Relaxed crystal structures

Mg2MnH7 (P-421m), relaxed in r2SCAN:
{"group": "P-42_1m", "cell": {"a": 4.714, "c": 6.564}, "sites": [["Mg", "2a", 0, 0, 0], ["Mg", "2b", 0, 0, 0.5], ["Mn", "2c", 0, 0.5, 0.25], ["H", "2c", 0, 0.5, 0.4887], ["H", "4e", 0.2275, 0.7275, 0.3122], ["H", "4e", 0.1247, 0.6247, 0.0523], ["H", "4e", 0.7408, 0.2408, 0.7424]]}

Mg3Fe2H14 (P-4m2), relaxed in r2SCAN:
{"group": "P-4m2", "cell": {"a": 4.587, "c": 6.226}, "sites": [["Mg", "1b", 0.5, 0.5, 0], ["Mg", "1c", 0.5, 0.5, 0.5], ["Mg", "1d", 0, 0, 0.5], ["Fe", "2g", 0, 0.5, 0.2528], ["H", "2g", 0, 0.5, 0.4986], ["H", "4j", 0.3822, 0, 0.9728], ["H", "8l", 0.238, 0.2632, 0.2622]]}

ScMgH5 (P4/mmm), relaxed in r2SCAN:
{"group": "P4/mmm", "cell": {"a": 3.201, "c": 5.113}, "sites": [["Sc", "1a", 0, 0, 0], ["Mg", "1d", 0.5, 0.5, 0.5], ["H", "1c", 0.5, 0.5, 0], ["H", "4i", 0, 0.5, 0.2673]]}

MgNiH6 (P42/mmc), relaxed in r2SCAN:
{"group": "P4_2/mmc", "cell": {"a": 4.344, "c": 6.547}, "sites": [["Mg", "2e", 0, 0, 0.25], ["Ni", "2c", 0, 0.5, 0], ["H", "4i", 0, 0.5, 0.2256], ["H", "8q", 0.2503, 0.2697, 0]]}
